Relaxed structures from a DFT study of H2 adsorbed on Ru(0001) precovered with 2.0 tmm per nm²

They can include metastable forms and reference structures, such as a clean host or a free molecule. Learned potentials proposed many of the starting structures, and made any amorphous part.

A slab (C8H14Ru64), relaxed in rev-vdW-DF2 with the first 32 atoms held:
86
Lattice="10.8425 0 0 -5.4212 9.3898 0 0 0 25" pbc="T T F"
Ru 0 1.565 6
Ru 2.711 1.565 6
Ru 5.421 1.565 6
Ru 8.132 1.565 6
Ru -1.355 3.912 6
Ru 1.355 3.912 6
Ru 4.066 3.912 6
Ru 6.777 3.912 6
Ru -2.711 6.26 6
Ru 0 6.26 6
Ru 2.711 6.26 6
Ru 5.421 6.26 6
Ru -4.066 8.607 6
Ru -1.355 8.607 6
Ru 1.355 8.607 6
Ru 4.066 8.607 6
Ru 1.355 0.783 8.138
Ru 4.066 0.783 8.138
Ru 6.777 0.783 8.138
Ru 9.487 0.783 8.138
Ru 0 3.13 8.138
Ru 2.711 3.13 8.138
Ru 5.421 3.13 8.138
Ru 8.132 3.13 8.138
Ru -1.355 5.477 8.138
Ru 1.355 5.477 8.138
Ru 4.066 5.477 8.138
Ru 6.777 5.477 8.138
Ru -2.711 7.825 8.138
Ru 0 7.825 8.138
Ru 2.711 7.825 8.138
Ru 5.421 7.825 8.138
Ru 0.013 1.566 10.273
Ru 2.719 1.554 10.262
Ru 5.424 1.563 10.276
Ru 8.14 1.553 10.261
Ru -1.345 3.909 10.272
Ru 1.351 3.915 10.25
Ru 4.079 3.91 10.263
Ru 6.777 3.911 10.274
Ru 2.716 6.249 10.273
Ru -2.706 6.257 10.256
Ru 0.009 6.252 10.273
Ru 5.428 6.251 10.27
Ru -4.054 8.606 10.271
Ru -1.354 8.608 10.274
Ru 1.37 8.606 10.261
Ru 4.063 8.609 10.261
Ru 1.359 0.778 12.314
Ru 4.064 0.78 12.317
Ru 0.014 3.133 12.315
Ru 5.423 3.133 12.317
Ru 8.137 3.127 12.298
Ru 1.359 5.464 12.315
Ru 4.073 5.476 12.314
Ru 0.005 7.822 12.298
Ru 5.427 7.822 12.297
Ru 6.759 0.792 12.363
Ru 9.516 0.794 12.368
Ru 2.722 3.124 12.442
Ru -1.335 5.467 12.374
Ru 6.766 5.467 12.381
Ru -2.709 7.839 12.381
Ru 2.717 7.794 12.368
H 3.118 2.872 14.086
H 2.303 3.389 14.079
C 8.128 0.003 14.515
C 6.867 0.721 14.525
C 9.381 0.736 14.528
C -1.436 5.538 14.541
C 6.891 5.512 14.547
C -2.701 6.252 14.531
C -2.715 7.705 14.547
C 2.714 7.941 14.528
H 6.011 0.159 14.92
H 10.24 0.188 14.933
H 6.912 1.742 14.925
H 9.319 1.758 14.922
H -1.477 4.52 14.944
H 6.96 4.491 14.941
H -0.584 6.105 14.937
H 1.806 7.472 14.928
H 3.627 7.481 14.928
H -3.63 8.159 14.947
H 6.031 6.056 14.955
H -1.81 8.175 14.95

A slab (C8H14Ru64), relaxed in rev-vdW-DF2 with the first 32 atoms held:
86
Lattice="10.8425 0 0 -5.4212 9.3898 0 0 0 25" pbc="T T F"
Ru 0 1.565 6
Ru 2.711 1.565 6
Ru 5.421 1.565 6
Ru 8.132 1.565 6
Ru -1.355 3.912 6
Ru 1.355 3.912 6
Ru 4.066 3.912 6
Ru 6.777 3.912 6
Ru -2.711 6.26 6
Ru 0 6.26 6
Ru 2.711 6.26 6
Ru 5.421 6.26 6
Ru -4.066 8.607 6
Ru -1.355 8.607 6
Ru 1.355 8.607 6
Ru 4.066 8.607 6
Ru 1.355 0.783 8.138
Ru 4.066 0.783 8.138
Ru 6.777 0.783 8.138
Ru 9.487 0.783 8.138
Ru 0 3.13 8.138
Ru 2.711 3.13 8.138
Ru 5.421 3.13 8.138
Ru 8.132 3.13 8.138
Ru -1.355 5.477 8.138
Ru 1.355 5.477 8.138
Ru 4.066 5.477 8.138
Ru 6.777 5.477 8.138
Ru -2.711 7.825 8.138
Ru 0 7.825 8.138
Ru 2.711 7.825 8.138
Ru 5.421 7.825 8.138
Ru 2.719 1.549 10.252
Ru 0.005 1.568 10.263
Ru 5.418 1.57 10.259
Ru 8.139 1.563 10.26
Ru -1.35 3.905 10.27
Ru 1.357 3.913 10.281
Ru 4.076 3.909 10.267
Ru 6.776 3.911 10.256
Ru -2.711 6.259 10.265
Ru 0.015 6.259 10.263
Ru 2.712 6.257 10.261
Ru 5.431 6.258 10.273
Ru -4.062 8.604 10.277
Ru -1.349 8.603 10.283
Ru 1.365 8.6 10.259
Ru 4.07 8.606 10.281
Ru 1.345 0.756 12.327
Ru 4.052 0.771 12.313
Ru 6.778 0.79 12.294
Ru 9.518 0.792 12.317
Ru -0.013 3.106 12.318
Ru -1.351 5.483 12.297
Ru 4.077 5.484 12.308
Ru -2.72 7.845 12.319
Ru 5.434 7.842 12.32
Ru 2.699 3.122 12.382
Ru 5.43 3.12 12.379
Ru 8.156 3.123 12.366
Ru 1.343 5.469 12.368
Ru 6.778 5.493 12.379
Ru 2.732 7.837 12.364
Ru -0.017 7.854 12.352
H 2.475 2.532 14.011
H 2.81 3.378 14.089
C 5.647 3.137 14.542
C 8.158 3.232 14.534
C 6.878 3.911 14.525
C 6.815 5.362 14.546
C 1.235 5.685 14.522
C 1.294 7.137 14.507
C 2.583 7.806 14.524
C 0.068 7.908 14.516
H 5.755 2.115 14.929
H -1.84 3.826 14.904
H 0.294 5.268 14.906
H -3.137 5.864 14.942
H 3.411 7.211 14.931
H -0.811 7.397 14.929
H 2.575 8.829 14.921
H 0.16 8.938 14.884
H 8.151 2.217 14.95
H 4.793 3.658 14.987
H 2.112 5.202 14.97
H 5.888 5.783 14.952

A slab (C8H14Ru64), relaxed in rev-vdW-DF2 with the first 32 atoms held:
86
Lattice="10.8425 0 0 -5.4212 9.3898 0 0 0 25" pbc="T T F"
Ru 0 1.565 6
Ru 2.711 1.565 6
Ru 5.421 1.565 6
Ru 8.132 1.565 6
Ru -1.355 3.912 6
Ru 1.355 3.912 6
Ru 4.066 3.912 6
Ru 6.777 3.912 6
Ru -2.711 6.26 6
Ru 0 6.26 6
Ru 2.711 6.26 6
Ru 5.421 6.26 6
Ru -4.066 8.607 6
Ru -1.355 8.607 6
Ru 1.355 8.607 6
Ru 4.066 8.607 6
Ru 1.355 0.783 8.138
Ru 4.066 0.783 8.138
Ru 6.777 0.783 8.138
Ru 9.487 0.783 8.138
Ru 0 3.13 8.138
Ru 2.711 3.13 8.138
Ru 5.421 3.13 8.138
Ru 8.132 3.13 8.138
Ru -1.355 5.477 8.138
Ru 1.355 5.477 8.138
Ru 4.066 5.477 8.138
Ru 6.777 5.477 8.138
Ru -2.711 7.825 8.138
Ru 0 7.825 8.138
Ru 2.711 7.825 8.138
Ru 5.421 7.825 8.138
Ru 0.001 1.563 10.265
Ru 2.721 1.563 10.261
Ru 5.419 1.566 10.262
Ru 8.143 1.564 10.263
Ru -1.35 3.904 10.27
Ru 1.36 3.91 10.283
Ru 4.073 3.904 10.261
Ru 6.784 3.911 10.282
Ru -2.709 6.259 10.269
Ru 0.01 6.259 10.27
Ru 2.713 6.26 10.265
Ru 5.429 6.26 10.263
Ru -4.062 8.601 10.263
Ru -1.35 8.602 10.282
Ru 1.362 8.598 10.264
Ru 4.069 8.606 10.253
Ru 1.356 0.779 12.301
Ru 6.784 0.78 12.298
Ru -0.012 3.149 12.322
Ru 8.149 3.148 12.322
Ru -1.354 5.476 12.333
Ru 1.334 5.479 12.322
Ru 4.068 5.478 12.3
Ru 6.807 5.481 12.321
Ru -2.699 7.797 12.322
Ru -0.008 7.801 12.322
Ru 4.072 0.757 12.363
Ru 9.491 0.798 12.379
Ru 2.694 3.138 12.36
Ru 5.446 3.14 12.364
Ru 2.697 7.817 12.379
Ru 5.437 7.814 12.375
C 9.511 0.665 14.545
C 4.074 0.896 14.523
C 4.066 2.348 14.511
C 2.805 3.067 14.522
C 5.319 3.082 14.524
C 2.808 7.889 14.546
C 5.323 7.862 14.543
C 4.073 8.602 14.53
H 3.167 0.426 14.923
H 4.988 0.437 14.922
H -0.414 1.117 14.939
H 1.949 2.507 14.918
H 6.18 2.534 14.928
H 2.851 4.088 14.924
H 5.258 4.104 14.921
H 5.256 6.841 14.938
H 2.85 6.87 14.95
H -4.657 8.405 14.946
H 1.957 8.455 14.944
H 8.609 1.139 14.952
H 1.047 0.595 17.229
H 1.696 0.973 17.222

A slab (C8H14Ru64), relaxed in rev-vdW-DF2 with the first 32 atoms held:
86
Lattice="10.8425 0 0 -5.4212 9.3898 0 0 0 25" pbc="T T F"
Ru 0 1.565 6
Ru 2.711 1.565 6
Ru 5.421 1.565 6
Ru 8.132 1.565 6
Ru -1.355 3.912 6
Ru 1.355 3.912 6
Ru 4.066 3.912 6
Ru 6.777 3.912 6
Ru -2.711 6.26 6
Ru 0 6.26 6
Ru 2.711 6.26 6
Ru 5.421 6.26 6
Ru -4.066 8.607 6
Ru -1.355 8.607 6
Ru 1.355 8.607 6
Ru 4.066 8.607 6
Ru 1.355 0.783 8.138
Ru 4.066 0.783 8.138
Ru 6.777 0.783 8.138
Ru 9.487 0.783 8.138
Ru 0 3.13 8.138
Ru 2.711 3.13 8.138
Ru 5.421 3.13 8.138
Ru 8.132 3.13 8.138
Ru -1.355 5.477 8.138
Ru 1.355 5.477 8.138
Ru 4.066 5.477 8.138
Ru 6.777 5.477 8.138
Ru -2.711 7.825 8.138
Ru 0 7.825 8.138
Ru 2.711 7.825 8.138
Ru 5.421 7.825 8.138
Ru 2.716 1.544 10.254
Ru 0.01 1.564 10.285
Ru 5.41 1.572 10.252
Ru 8.135 1.557 10.26
Ru -1.34 3.907 10.263
Ru 1.349 3.916 10.259
Ru 4.087 3.918 10.254
Ru 6.775 3.91 10.263
Ru 0.012 6.249 10.263
Ru -2.711 6.26 10.278
Ru 2.716 6.252 10.285
Ru 5.423 6.252 10.276
Ru -4.058 8.609 10.276
Ru -1.354 8.61 10.263
Ru 1.363 8.608 10.26
Ru 4.067 8.607 10.269
Ru 1.344 0.751 12.328
Ru 9.504 0.761 12.318
Ru 2.703 3.134 12.337
Ru 8.13 3.129 12.291
Ru -1.391 5.498 12.345
Ru 4.087 5.503 12.329
Ru 6.754 5.497 12.319
Ru -2.739 7.834 12.319
Ru -0.001 7.826 12.291
Ru 2.737 7.821 12.318
Ru 5.422 7.824 12.329
Ru 4.068 0.748 12.382
Ru 6.806 0.766 12.355
Ru -0.022 3.122 12.376
Ru 5.451 3.145 12.383
Ru 1.351 5.501 12.375
H 2.503 2.719 14.002
H 2.956 3.504 14.005
C 4.391 0.687 14.534
C 6.897 0.712 14.528
C 5.645 1.431 14.518
C 5.658 2.89 14.535
C -0.207 3.349 14.53
C -0.188 4.804 14.512
C -1.44 5.528 14.508
C 1.064 5.548 14.53
H 7.767 1.262 14.901
H -1.153 2.92 14.887
H 6.602 3.321 14.895
H -2.311 4.979 14.887
H -1.399 6.556 14.888
H 0.962 6.583 14.886
H -0.927 9.043 14.891
H 1.437 9.072 14.9
H 3.549 1.189 15.023
H 0.652 2.865 15.007
H 4.8 3.364 15.023
H 1.912 5.046 15.007

A slab (C8H14Ru64), relaxed in rev-vdW-DF2 with the first 32 atoms held:
86
Lattice="10.8425 0 0 -5.4212 9.3898 0 0 0 25" pbc="T T F"
Ru 0 1.565 6
Ru 2.711 1.565 6
Ru 5.421 1.565 6
Ru 8.132 1.565 6
Ru -1.355 3.912 6
Ru 1.355 3.912 6
Ru 4.066 3.912 6
Ru 6.777 3.912 6
Ru -2.711 6.26 6
Ru 0 6.26 6
Ru 2.711 6.26 6
Ru 5.421 6.26 6
Ru -4.066 8.607 6
Ru -1.355 8.607 6
Ru 1.355 8.607 6
Ru 4.066 8.607 6
Ru 1.355 0.783 8.138
Ru 4.066 0.783 8.138
Ru 6.777 0.783 8.138
Ru 9.487 0.783 8.138
Ru 0 3.13 8.138
Ru 2.711 3.13 8.138
Ru 5.421 3.13 8.138
Ru 8.132 3.13 8.138
Ru -1.355 5.477 8.138
Ru 1.355 5.477 8.138
Ru 4.066 5.477 8.138
Ru 6.777 5.477 8.138
Ru -2.711 7.825 8.138
Ru 0 7.825 8.138
Ru 2.711 7.825 8.138
Ru 5.421 7.825 8.138
Ru 0.003 1.564 10.254
Ru 2.715 1.558 10.264
Ru 5.427 1.56 10.283
Ru 8.139 1.556 10.263
Ru -1.344 3.911 10.264
Ru 1.356 3.91 10.265
Ru 4.077 3.911 10.261
Ru 6.774 3.914 10.262
Ru -2.703 6.258 10.282
Ru 0.006 6.252 10.27
Ru 2.715 6.257 10.283
Ru 5.428 6.251 10.261
Ru -4.058 8.607 10.263
Ru -1.354 8.606 10.27
Ru 1.365 8.607 10.271
Ru 4.068 8.608 10.265
Ru 4.078 0.754 12.322
Ru 6.769 0.758 12.322
Ru 2.71 3.128 12.3
Ru 8.138 3.126 12.299
Ru -1.339 5.496 12.322
Ru 1.342 5.496 12.322
Ru -2.68 7.829 12.321
Ru 0.001 7.824 12.334
Ru 2.688 7.826 12.322
Ru 5.423 7.826 12.301
Ru 1.372 0.774 12.375
Ru 9.475 0.771 12.38
Ru 0 3.146 12.381
Ru 5.425 3.104 12.364
Ru 4.049 5.487 12.361
Ru 6.801 5.487 12.364
C 1.274 0.844 14.543
C 9.601 0.818 14.548
C 0.009 1.556 14.532
C -0.003 3.009 14.549
C 5.42 3.246 14.525
C 5.417 4.697 14.512
C 4.158 5.421 14.524
C 6.673 5.427 14.524
H 2.126 1.41 14.938
H 4.511 2.779 14.924
H 6.331 2.783 14.925
H -0.915 3.467 14.948
H 3.301 4.864 14.922
H 7.531 4.876 14.927
H 4.207 6.441 14.925
H 6.615 6.449 14.921
H -4.185 9.214 14.944
H 4.246 9.187 14.943
H 8.739 1.361 14.953
H 0.903 3.479 14.951
H 1.73 7.721 16.315
H 2.219 7.7 16.886

A slab (C8H14Ru64), relaxed in rev-vdW-DF2 with the first 32 atoms held:
86
Lattice="10.8425 0 0 -5.4212 9.3898 0 0 0 25" pbc="T T F"
Ru 0 1.565 6
Ru 2.711 1.565 6
Ru 5.421 1.565 6
Ru 8.132 1.565 6
Ru -1.355 3.912 6
Ru 1.355 3.912 6
Ru 4.066 3.912 6
Ru 6.777 3.912 6
Ru -2.711 6.26 6
Ru 0 6.26 6
Ru 2.711 6.26 6
Ru 5.421 6.26 6
Ru -4.066 8.607 6
Ru -1.355 8.607 6
Ru 1.355 8.607 6
Ru 4.066 8.607 6
Ru 1.355 0.783 8.138
Ru 4.066 0.783 8.138
Ru 6.777 0.783 8.138
Ru 9.487 0.783 8.138
Ru 0 3.13 8.138
Ru 2.711 3.13 8.138
Ru 5.421 3.13 8.138
Ru 8.132 3.13 8.138
Ru -1.355 5.477 8.138
Ru 1.355 5.477 8.138
Ru 4.066 5.477 8.138
Ru 6.777 5.477 8.138
Ru -2.711 7.825 8.138
Ru 0 7.825 8.138
Ru 2.711 7.825 8.138
Ru 5.421 7.825 8.138
Ru 0.003 1.558 10.263
Ru 2.715 1.561 10.282
Ru 5.427 1.556 10.264
Ru 8.134 1.564 10.255
Ru -1.356 3.911 10.265
Ru 1.365 3.911 10.261
Ru 4.063 3.914 10.262
Ru 6.787 3.912 10.264
Ru -2.706 6.253 10.27
Ru 0.004 6.258 10.283
Ru 2.716 6.252 10.261
Ru 5.427 6.258 10.282
Ru -4.065 8.607 10.27
Ru -1.347 8.607 10.27
Ru 1.357 8.608 10.265
Ru 4.073 8.608 10.263
Ru 1.366 0.755 12.321
Ru 4.058 0.759 12.322
Ru 0 3.128 12.301
Ru 5.427 3.127 12.299
Ru -1.368 5.497 12.322
Ru 6.793 5.496 12.322
Ru -2.709 7.825 12.333
Ru -0.023 7.827 12.322
Ru 2.712 7.826 12.301
Ru 5.452 7.829 12.321
Ru 6.763 0.774 12.38
Ru 9.503 0.773 12.377
Ru 2.715 3.104 12.364
Ru 8.134 3.146 12.38
Ru 1.338 5.487 12.362
Ru 4.091 5.488 12.364
C 6.878 0.837 14.546
C 9.395 0.829 14.544
C 8.139 1.559 14.529
C 8.145 3.012 14.546
C 2.712 3.245 14.524
C 2.71 4.697 14.512
C 1.453 5.421 14.524
C 3.966 5.425 14.524
H -0.591 1.383 14.946
H 6.025 1.395 14.948
H 1.802 2.78 14.924
H 3.622 2.78 14.924
H -1.783 3.469 14.943
H 0.596 4.863 14.922
H 4.825 4.872 14.925
H 1.503 6.441 14.924
H 3.911 6.446 14.923
H 1.51 9.207 14.948
H 3.916 9.2 14.944
H 7.24 3.481 14.952
H -1.627 6.252 16.155
H -1.828 5.648 16.555
